Relaxed structures from a DFT study of these cases:
- N on Si's site near the interface of pseudomorphic Si0.75Ge0.25 on Si(001)
- N on Si's site with added H near the interface of pseudomorphic Si0.75Ge0.25 on Si(001)

They can include metastable forms and reference structures, such as a clean host or a free molecule. Learned potentials proposed many of the starting structures, and made any amorphous part.

A periodic cell (Ge30NSi209, charge -1), relaxed in r2SCAN:
240
Lattice="12.174 0 0 0 12.174 0 0 0 32.9198" pbc="T T T"
Si 7.91 0.613 0.68
Si 11.555 1.87 0.688
Si 3.034 3.047 0.706
Si 6.677 4.301 0.685
Ge 10.34 5.49 0.71
Si 1.828 6.7 0.705
Si 5.47 7.943 0.7
Ge 9.119 9.149 0.706
Ge 0.626 10.324 0.684
Si 4.266 11.58 0.707
Ge 0.01 0.038 2.084
Si 3.658 1.227 2.078
Ge 7.308 2.455 2.081
Si 10.964 3.646 2.106
Si 2.405 4.862 2.061
Si 6.104 6.121 2.053
Si 9.748 7.322 2.117
Si 1.228 8.493 2.106
Si 4.856 9.752 2.085
Si 8.471 10.99 2.084
Ge 4.25 5.502 3.441
Si 7.912 6.714 3.44
Si 1.863 0.615 3.468
Si 5.47 1.802 3.463
Si 9.162 3.033 3.481
Si 0.603 4.279 3.463
Si 11.581 7.899 3.478
Si 3.041 9.141 3.467
Si 6.672 10.357 3.463
Ge 10.308 11.571 3.497
Si 6.091 0.005 4.845
Si 3.614 7.321 4.847
Si 7.295 8.517 4.797
Si 10.974 9.711 4.835
Si 2.468 10.976 4.829
Si 9.724 1.244 4.9
Ge 1.212 2.437 4.875
Ge 4.871 3.628 4.882
Ge 8.533 4.88 4.86
Si 0.006 6.08 4.863
Si 7.893 0.633 6.232
Si 1.827 6.677 6.234
Ge 5.482 7.876 6.216
Ge 9.138 9.073 6.211
Ge 0.625 10.36 6.231
Si 4.266 11.609 6.21
Si 11.542 1.817 6.281
Si 3.035 3.043 6.293
Si 6.71 4.246 6.273
Si 10.386 5.458 6.261
Si 3.663 1.216 7.632
Si 7.31 2.429 7.633
Si 2.434 4.869 7.638
Si 6.082 6.041 7.64
Si 9.725 7.24 7.631
Si 1.215 8.491 7.596
Ge 4.887 9.777 7.612
Ge 8.543 10.965 7.625
Si 0.01 0.016 7.657
Si 10.964 3.641 7.651
Si 1.848 0.608 9.01
Si 5.486 1.837 8.997
Si 9.134 3.013 9.012
Si 0.622 4.248 9.017
Si 4.267 5.425 9.012
Si 7.908 6.634 8.991
Ge 11.562 7.898 9.015
Ge 3.015 9.127 9.017
Si 6.717 10.339 9.017
Si 10.384 11.555 9.034
Ge 6.125 0.008 10.398
Si 9.74 1.188 10.382
Si 1.263 2.43 10.377
Si 4.874 3.619 10.408
Si 8.493 4.826 10.371
Si 0.032 6.057 10.401
Ge 3.668 7.252 10.43
Ge 7.319 8.486 10.396
Si 10.963 9.742 10.426
Si 2.398 10.964 10.403
Si 7.962 0.602 11.806
Ge 11.601 1.763 11.758
Si 3.056 3.006 11.789
Si 6.698 4.235 11.777
Ge 10.327 5.484 11.754
Si 1.819 6.645 11.81
Si 5.508 7.853 11.823
Si 9.148 9.134 11.796
Si 0.621 10.313 11.788
Ge 4.247 11.543 11.804
Si 7.333 2.426 13.146
Si 1.252 8.495 13.149
Si 3.612 1.189 13.2
Ge 10.963 3.623 13.182
Si 2.465 4.828 13.159
Si 6.111 6.044 13.186
Si 9.711 7.313 13.164
Ge 4.912 9.679 13.242
Si 8.539 10.941 13.174
Si 0.021 12.103 13.184
Si 0.664 4.203 14.515
Si 4.276 5.446 14.544
Ge 11.57 7.91 14.536
Si 10.361 11.525 14.532
Si 1.822 0.497 14.58
Ge 5.494 1.793 14.551
Si 9.107 3.045 14.556
Si 7.924 6.685 14.563
Si 3.03 9.072 14.588
Si 6.783 10.31 14.618
Ge 9.719 1.185 15.921
Ge 1.236 2.374 15.935
Si 4.899 3.654 15.936
Si 8.541 4.869 15.926
Ge 0.05 6.01 15.917
Si 3.682 7.263 15.93
Si 10.95 9.745 15.942
Si 7.395 8.481 16.007
Si 2.389 10.846 15.999
Si 6.09 12.114 15.955
Si 7.889 0.558 17.329
Si 11.563 1.762 17.323
Si 3.101 3.01 17.296
Si 6.726 4.265 17.294
Si 10.371 5.434 17.301
Si 1.875 6.652 17.308
Si 5.503 7.899 17.293
Si 4.241 11.51 17.294
Si 9.254 9.064 17.412
Si 0.544 10.213 17.405
Si 10.979 3.608 18.642
Si 2.505 4.835 18.643
Si 3.659 1.179 18.651
Si 7.315 2.426 18.653
Si 6.211 6.12 18.662
Si 4.773 9.681 18.666
Si 8.518 10.919 18.693
Si 12.132 12.111 18.688
Si 10.126 7.258 18.775
Si 0.962 8.253 18.768
N 11.778 7.322 19.55
Si 1.808 0.593 20
Si 5.48 1.823 20.009
Si 9.135 3.066 20.012
Si 0.638 4.265 19.973
Si 4.332 5.503 20
Si 8.094 6.768 20.013
Si 2.877 9.069 20.013
Si 6.64 10.32 20.011
Si 10.319 11.548 20.09
Si 12.126 6.271 21.005
Si 1.212 2.442 21.349
Si 10.953 9.697 21.346
Si 9.724 1.245 21.367
Si 4.876 3.664 21.359
Si 8.522 4.901 21.358
Si 3.662 7.318 21.361
Si 7.34 8.544 21.383
Si 2.386 10.944 21.377
Si 6.077 12.172 21.367
Si 10.394 5.619 22.578
Si 1.724 6.78 22.577
Si 7.901 0.633 22.727
Si 11.554 1.87 22.715
Si 3.028 3.076 22.703
Si 6.694 4.291 22.717
Si 5.488 7.942 22.711
Si 9.148 9.228 22.729
Si 0.524 10.409 22.715
Si 4.231 11.58 22.708
Si 10.974 3.764 23.991
Si 2.361 4.944 23.988
Si 9.728 7.362 24.035
Si 1.191 8.576 24.032
Si 12.167 0.056 24.092
Si 3.637 1.249 24.068
Si 7.297 2.467 24.073
Si 6.074 6.117 24.072
Si 4.863 9.768 24.075
Si 8.498 10.999 24.108
Si 1.816 0.661 25.446
Si 5.463 1.861 25.428
Si 9.146 3.115 25.384
Si 0.595 4.313 25.411
Si 4.206 5.527 25.381
Si 7.915 6.73 25.414
Si 11.553 7.95 25.411
Si 3.019 9.16 25.41
Si 10.338 11.615 25.442
Si 6.671 10.393 25.453
Si 6.061 0.042 26.806
Si 9.739 1.285 26.776
Si 1.21 2.492 26.791
Si 4.832 3.7 26.761
Si 8.512 4.906 26.78
Si 12.16 6.13 26.784
Si 3.632 7.34 26.776
Si 7.299 8.552 26.785
Si 10.95 9.774 26.786
Si 2.424 10.99 26.783
Si 7.905 0.658 28.139
Si 6.671 4.295 28.128
Si 10.337 5.508 28.148
Si 1.816 6.73 28.149
Si 5.468 7.936 28.136
Si 9.124 9.163 28.149
Si 0.603 10.379 28.148
Si 11.561 1.872 28.153
Si 3.033 3.089 28.155
Si 4.239 11.599 28.162
Si 12.17 0.035 29.507
Si 3.634 1.255 29.52
Si 7.281 2.47 29.508
Si 10.948 3.689 29.524
Si 2.429 4.91 29.519
Si 6.069 6.113 29.506
Si 9.726 7.331 29.51
Si 1.214 8.555 29.515
Si 4.864 9.762 29.504
Si 8.517 10.998 29.504
Si 1.816 0.637 30.884
Si 5.464 1.852 30.886
Si 9.112 3.068 30.875
Si 0.609 4.291 30.883
Si 4.253 5.506 30.889
Si 7.895 6.719 30.868
Si 11.558 7.932 30.866
Si 3.05 9.148 30.877
Si 6.688 10.376 30.867
Si 10.346 11.599 30.869
Si 6.08 0.019 32.245
Si 9.733 1.242 32.246
Si 1.21 2.461 32.25
Si 8.489 4.889 32.23
Si 0.014 6.121 32.24
Si 7.272 8.539 32.228
Si 10.948 9.759 32.21
Si 2.467 10.983 32.23
Si 4.851 3.675 32.255
Si 3.647 7.327 32.26

A periodic cell (Ge30NSi209, charge -1), relaxed in r2SCAN:
240
Lattice="12.174 0 0 0 12.174 0 0 0 32.9198" pbc="T T T"
Si 7.922 0.603 0.683
Si 11.573 1.856 0.686
Si 3.047 3.035 0.704
Si 6.69 4.291 0.685
Ge 10.353 5.477 0.711
Si 1.838 6.688 0.703
Si 5.48 7.932 0.699
Ge 9.131 9.14 0.71
Ge 0.637 10.313 0.685
Si 4.277 11.569 0.709
Ge 0.013 0.026 2.086
Si 3.66 1.217 2.079
Ge 7.31 2.445 2.082
Si 10.97 3.632 2.104
Si 2.408 4.851 2.059
Si 6.108 6.111 2.053
Si 9.751 7.31 2.118
Si 1.23 8.481 2.105
Si 4.858 9.74 2.085
Si 8.473 10.98 2.087
Ge 4.248 5.496 3.439
Si 7.91 6.71 3.441
Si 1.861 0.611 3.47
Si 5.468 1.798 3.464
Si 9.161 3.03 3.479
Si 0.602 4.275 3.462
Si 11.579 7.895 3.478
Si 3.038 9.135 3.467
Si 6.669 10.352 3.465
Ge 10.304 11.569 3.5
Si 6.079 0.001 4.846
Si 3.602 7.314 4.845
Si 7.286 8.513 4.799
Si 10.963 9.708 4.835
Si 2.456 10.971 4.829
Si 9.709 1.242 4.9
Ge 1.199 2.432 4.875
Ge 4.86 3.624 4.883
Ge 8.523 4.875 4.861
Si 12.168 6.074 4.862
Si 7.875 0.637 6.235
Si 1.81 6.678 6.233
Ge 5.467 7.876 6.214
Ge 9.123 9.078 6.213
Ge 0.608 10.365 6.23
Si 4.249 11.61 6.21
Si 11.52 1.825 6.28
Si 3.018 3.045 6.292
Si 6.695 4.248 6.274
Si 10.37 5.462 6.262
Si 3.637 1.218 7.631
Si 7.284 2.433 7.638
Si 2.408 4.87 7.636
Si 6.059 6.043 7.642
Si 9.702 7.244 7.633
Si 1.188 8.493 7.592
Ge 4.861 9.775 7.608
Ge 8.518 10.97 7.629
Si 12.153 0.024 7.652
Si 10.937 3.647 7.656
Si 1.81 0.625 9.003
Si 5.454 1.843 8.999
Si 9.102 3.027 9.021
Si 0.593 4.258 9.02
Si 4.235 5.432 9.009
Si 7.881 6.643 8.993
Ge 11.534 7.909 9.016
Ge 2.982 9.136 9.011
Si 6.685 10.342 9.014
Si 10.356 11.571 9.037
Ge 6.084 0.008 10.391
Si 9.708 1.204 10.389
Si 1.226 2.442 10.384
Si 4.83 3.626 10.409
Si 8.451 4.84 10.383
Si 12.171 6.068 10.403
Ge 3.626 7.259 10.423
Ge 7.284 8.494 10.399
Si 10.925 9.754 10.426
Si 2.344 10.977 10.385
Si 7.92 0.608 11.797
Ge 11.566 1.786 11.776
Si 3.01 3.032 11.802
Si 6.641 4.252 11.782
Ge 10.291 5.501 11.757
Si 1.778 6.665 11.814
Si 5.457 7.867 11.814
Si 9.11 9.15 11.798
Si 0.578 10.33 11.788
Ge 4.18 11.566 11.776
Si 7.282 2.43 13.129
Si 3.565 1.202 13.194
Ge 10.925 3.651 13.201
Si 2.409 4.856 13.179
Si 6.03 6.061 13.193
Si 9.666 7.328 13.165
Si 1.196 8.511 13.152
Ge 4.827 9.704 13.2
Si 8.5 10.959 13.176
Si 12.151 12.115 13.193
Ge 5.443 1.815 14.542
Si 9.048 3.049 14.534
Si 7.858 6.69 14.533
Ge 11.519 7.932 14.549
Si 1.781 0.519 14.585
Si 0.612 4.259 14.556
Si 4.192 5.492 14.59
Si 2.971 9.093 14.586
Si 6.684 10.348 14.551
Si 10.327 11.53 14.555
Ge 9.693 1.215 15.922
Ge 1.2 2.405 15.932
Si 4.839 3.67 15.933
Si 8.47 4.864 15.891
Si 7.257 8.515 15.896
Si 6.057 12.137 15.938
Ge 12.133 6.057 15.982
Si 3.546 7.312 16
Si 10.892 9.743 15.979
Si 2.359 10.868 16
Si 7.869 0.565 17.321
Si 11.53 1.839 17.33
Si 3.046 3.05 17.308
Si 6.67 4.26 17.278
Si 10.226 5.488 17.297
Si 5.439 7.907 17.272
Si 9.068 9.042 17.285
Si 4.223 11.54 17.291
Si 1.723 6.749 17.45
Si 0.524 10.252 17.424
Si 3.651 1.216 18.649
Si 7.299 2.429 18.641
Si 10.924 3.692 18.643
Si 6.058 6.084 18.637
Si 8.531 10.895 18.637
Si 12.164 0.007 18.657
Si 2.418 4.871 18.665
Si 9.787 7.309 18.668
Si 4.862 9.73 18.651
Si 1.042 8.479 19.004
Si 7.928 6.676 19.915
Si 1.81 0.673 20.012
Si 5.483 1.826 20.008
Si 9.145 2.991 20.006
Si 0.544 4.442 19.997
Si 4.245 5.495 20.009
Si 3.045 9.164 20.039
Si 6.708 10.32 20.009
Si 10.411 11.393 19.998
N 12.164 8.123 20.453
Si 0.052 6.474 21.233
Si 11.232 9.477 21.24
Si 9.79 1.121 21.337
Si 1.195 2.554 21.341
Si 8.547 4.877 21.32
Si 7.362 8.477 21.332
Si 4.886 3.67 21.358
Si 3.698 7.339 21.383
Si 2.473 11.019 21.382
Si 6.122 12.169 21.355
Si 10.414 5.604 22.588
Si 9.272 9.066 22.597
Si 7.957 0.594 22.705
Si 11.583 1.844 22.695
Si 3.052 3.074 22.709
Si 6.734 4.27 22.702
Si 1.861 6.742 22.72
Si 5.543 7.92 22.718
Si 0.66 10.362 22.723
Si 4.305 11.592 22.729
Si 10.999 3.734 23.98
Si 8.618 10.913 23.993
Si 0.032 0.024 24.063
Si 3.679 1.246 24.071
Si 7.344 2.438 24.054
Si 2.455 4.898 24.069
Si 6.122 6.088 24.077
Si 9.767 7.308 24.069
Si 1.277 8.554 24.098
Si 4.915 9.747 24.071
Si 1.858 0.623 25.43
Si 5.516 1.843 25.422
Si 9.179 3.092 25.38
Si 0.626 4.28 25.411
Si 4.288 5.492 25.43
Si 7.946 6.701 25.434
Si 11.601 7.929 25.425
Si 6.773 10.341 25.389
Si 10.383 11.575 25.413
Si 3.097 9.149 25.453
Si 6.136 -0.001 26.758
Si 9.772 1.249 26.755
Si 1.237 2.453 26.781
Si 4.898 3.663 26.788
Si 8.55 4.875 26.789
Si 0.023 6.1 26.789
Si 3.686 7.313 26.8
Si 7.339 8.53 26.788
Si 10.987 9.753 26.788
Si 2.471 10.976 26.797
Si 7.944 0.632 28.129
Si 11.588 1.838 28.144
Si 3.067 3.056 28.145
Si 4.306 11.577 28.142
Si 6.72 4.269 28.153
Si 10.371 5.484 28.153
Si 1.851 6.705 28.152
Si 5.512 7.921 28.153
Si 9.16 9.145 28.152
Si 0.639 10.359 28.151
Si 0.023 0.011 29.509
Si 3.679 1.229 29.509
Si 7.319 2.439 29.514
Si 10.975 3.658 29.52
Si 2.457 4.879 29.514
Si 6.105 6.092 29.517
Si 9.754 7.31 29.512
Si 1.241 8.531 29.515
Si 4.896 9.746 29.508
Si 8.544 10.978 29.505
Si 1.85 0.615 30.873
Si 5.493 1.836 30.887
Si 9.142 3.045 30.879
Si 0.633 4.268 30.879
Si 4.275 5.487 30.886
Si 7.924 6.704 30.876
Si 11.582 7.914 30.868
Si 3.073 9.133 30.876
Si 6.714 10.363 30.872
Si 10.369 11.582 30.872
Si 6.096 0.003 32.249
Si 1.233 2.439 32.243
Si 8.508 4.87 32.231
Si 0.03 6.1 32.237
Si 7.289 8.525 32.232
Si 10.963 9.741 32.212
Si 2.483 10.965 32.23
Si 9.753 1.223 32.251
Si 4.869 3.659 32.255
Si 3.662 7.31 32.257

A periodic cell (Ge30NSi209, net moment 1 μB), relaxed in r2SCAN:
240
Lattice="12.174 0 0 0 12.174 0 0 0 32.9198" pbc="T T T"
Si 7.923 0.603 0.685
Si 11.574 1.856 0.688
Si 3.048 3.036 0.707
Si 6.69 4.291 0.687
Ge 10.354 5.478 0.713
Si 1.839 6.688 0.705
Si 5.48 7.932 0.701
Ge 9.131 9.14 0.712
Ge 0.637 10.314 0.687
Si 4.278 11.569 0.711
Ge 0.015 0.027 2.088
Si 3.662 1.217 2.081
Ge 7.312 2.446 2.083
Si 10.972 3.633 2.105
Si 2.411 4.852 2.061
Si 6.11 6.112 2.054
Si 9.753 7.311 2.119
Si 1.233 8.482 2.106
Si 4.86 9.741 2.086
Si 8.475 10.981 2.089
Ge 4.251 5.497 3.44
Si 7.912 6.711 3.441
Si 1.863 0.612 3.47
Si 5.47 1.799 3.464
Si 9.163 3.031 3.48
Si 0.604 4.276 3.462
Si 11.581 7.896 3.478
Si 3.041 9.136 3.467
Si 6.671 10.353 3.465
Ge 10.307 11.57 3.5
Si 6.083 0.002 4.846
Si 3.606 7.316 4.845
Si 7.29 8.514 4.798
Si 10.967 9.709 4.834
Si 2.46 10.973 4.829
Si 9.714 1.243 4.899
Ge 1.203 2.434 4.875
Ge 4.864 3.625 4.882
Ge 8.526 4.876 4.86
Si 12.172 6.076 4.861
Si 7.88 0.638 6.233
Si 1.815 6.68 6.232
Ge 5.471 7.878 6.214
Ge 9.127 9.079 6.212
Ge 0.612 10.366 6.229
Si 4.253 11.612 6.208
Si 11.525 1.826 6.279
Si 3.023 3.046 6.291
Si 6.699 4.25 6.273
Si 10.374 5.463 6.261
Si 3.643 1.22 7.63
Si 7.29 2.435 7.635
Si 2.414 4.872 7.634
Si 6.064 6.045 7.64
Si 9.707 7.246 7.63
Si 1.194 8.495 7.59
Ge 4.867 9.779 7.607
Ge 8.524 10.972 7.626
Si 12.16 0.025 7.651
Si 10.942 3.648 7.654
Si 1.817 0.626 9.001
Si 5.46 1.846 8.996
Si 9.107 3.029 9.017
Si 0.599 4.261 9.016
Si 4.242 5.433 9.006
Si 7.886 6.645 8.991
Ge 11.54 7.911 9.013
Ge 2.989 9.138 9.008
Si 6.692 10.346 9.012
Si 10.362 11.573 9.034
Ge 6.093 0.013 10.39
Si 9.715 1.207 10.385
Si 1.234 2.445 10.379
Si 4.837 3.629 10.406
Si 8.456 4.841 10.379
Si 0.004 6.071 10.398
Ge 3.633 7.262 10.418
Ge 7.29 8.497 10.395
Si 10.932 9.756 10.421
Si 2.354 10.978 10.383
Si 7.929 0.614 11.796
Ge 11.573 1.79 11.768
Si 3.018 3.032 11.797
Si 6.648 4.255 11.779
Ge 10.298 5.503 11.75
Si 1.785 6.666 11.808
Si 5.465 7.869 11.809
Si 9.116 9.155 11.792
Si 0.585 10.333 11.783
Ge 4.191 11.569 11.775
Si 7.288 2.437 13.13
Si 1.209 8.515 13.144
Si 3.574 1.204 13.191
Ge 10.933 3.655 13.194
Si 2.42 4.858 13.171
Si 6.037 6.063 13.19
Si 9.672 7.331 13.155
Ge 4.836 9.704 13.198
Si 8.508 10.962 13.172
Si 12.162 12.121 13.185
Ge 5.45 1.818 14.54
Si 9.061 3.052 14.533
Si 0.625 4.254 14.545
Si 7.868 6.695 14.527
Ge 11.526 7.936 14.532
Si 6.692 10.356 14.548
Si 10.336 11.543 14.543
Si 1.788 0.522 14.579
Si 4.2 5.492 14.586
Si 2.98 9.096 14.582
Ge 9.7 1.218 15.922
Ge 1.211 2.406 15.93
Si 4.845 3.672 15.93
Si 8.468 4.868 15.888
Si 7.255 8.514 15.89
Si 6.06 12.141 15.938
Ge 12.165 6.068 15.957
Si 3.558 7.313 15.992
Si 10.921 9.755 15.956
Si 2.37 10.872 15.993
Si 7.869 0.577 17.316
Si 11.541 1.833 17.324
Si 3.056 3.048 17.307
Si 6.675 4.259 17.28
Si 10.28 5.435 17.265
Si 5.442 7.914 17.276
Si 9.074 9.119 17.255
Si 4.226 11.544 17.29
Si 1.74 6.743 17.444
Si 0.534 10.262 17.417
Si 9.594 7.25 18.535
Si 7.297 2.43 18.645
Si 6.053 6.083 18.631
Si 12.166 0.006 18.659
Si 3.653 1.216 18.652
Si 10.94 3.669 18.662
Si 2.428 4.868 18.663
Si 4.846 9.73 18.65
Si 8.516 10.921 18.656
Si 1.027 8.471 18.987
Si 1.811 0.672 20.014
Si 5.481 1.826 20.012
Si 9.144 2.984 20.009
Si 0.559 4.431 20.001
Si 4.248 5.494 20.018
Si 7.883 6.662 19.988
Si 3.028 9.159 20.044
Si 6.688 10.323 20.012
Si 10.407 11.404 20
N 12.019 8.071 20.342
Si 0.032 6.462 21.222
Si 11.206 9.468 21.226
Si 9.787 1.122 21.349
Si 8.551 4.852 21.347
Si 1.198 2.547 21.351
Si 4.886 3.667 21.364
Si 3.693 7.338 21.386
Si 7.346 8.501 21.357
Si 2.466 11.018 21.384
Si 6.115 12.172 21.363
Si 10.411 5.598 22.606
Si 9.264 9.067 22.614
Si 7.952 0.593 22.712
Si 11.583 1.842 22.702
Si 3.052 3.072 22.715
Si 6.726 4.264 22.718
Si 1.848 6.745 22.715
Si 5.528 7.92 22.735
Si 0.65 10.348 22.712
Si 4.298 11.59 22.735
Si 10.998 3.727 23.994
Si 8.613 10.917 24.005
Si 0.022 0.012 24.059
Si 3.675 1.243 24.077
Si 7.34 2.433 24.066
Si 2.443 4.898 24.066
Si 6.117 6.087 24.086
Si 9.762 7.306 24.08
Si 1.268 8.552 24.101
Si 4.908 9.751 24.082
Si 1.85 0.615 25.428
Si 5.51 1.839 25.43
Si 9.175 3.09 25.389
Si 0.624 4.278 25.42
Si 4.277 5.493 25.431
Si 7.94 6.7 25.443
Si 11.596 7.927 25.433
Si 6.768 10.339 25.398
Si 10.38 11.574 25.422
Si 3.09 9.148 25.457
Si 9.771 1.248 26.762
Si 1.233 2.447 26.782
Si 4.89 3.663 26.79
Si 8.546 4.873 26.796
Si 0.02 6.098 26.796
Si 3.68 7.312 26.804
Si 7.335 8.529 26.796
Si 10.984 9.752 26.795
Si 2.466 10.974 26.802
Si 6.133 12.172 26.767
Si 7.942 0.631 28.135
Si 11.587 1.838 28.15
Si 3.063 3.052 28.148
Si 4.302 11.575 28.147
Si 6.713 4.268 28.155
Si 10.368 5.483 28.159
Si 1.848 6.704 28.158
Si 5.508 7.92 28.157
Si 9.157 9.144 28.159
Si 0.636 10.358 28.157
Si 0.022 0.011 29.514
Si 3.678 1.227 29.512
Si 7.316 2.439 29.517
Si 10.974 3.658 29.525
Si 2.454 4.876 29.517
Si 6.102 6.091 29.52
Si 9.753 7.31 29.517
Si 1.239 8.531 29.52
Si 4.894 9.745 29.513
Si 8.543 10.978 29.51
Si 1.849 0.615 30.878
Si 5.492 1.835 30.89
Si 9.14 3.046 30.882
Si 0.632 4.268 30.883
Si 4.273 5.486 30.888
Si 7.922 6.704 30.879
Si 11.58 7.914 30.872
Si 3.071 9.133 30.88
Si 6.713 10.363 30.875
Si 10.368 11.582 30.876
Si 1.233 2.439 32.247
Si 8.508 4.87 32.234
Si 0.03 6.1 32.241
Si 7.289 8.525 32.234
Si 10.963 9.741 32.216
Si 2.483 10.965 32.233
Si 6.097 0.003 32.252
Si 9.752 1.223 32.254
Si 4.869 3.659 32.257
Si 3.662 7.309 32.259
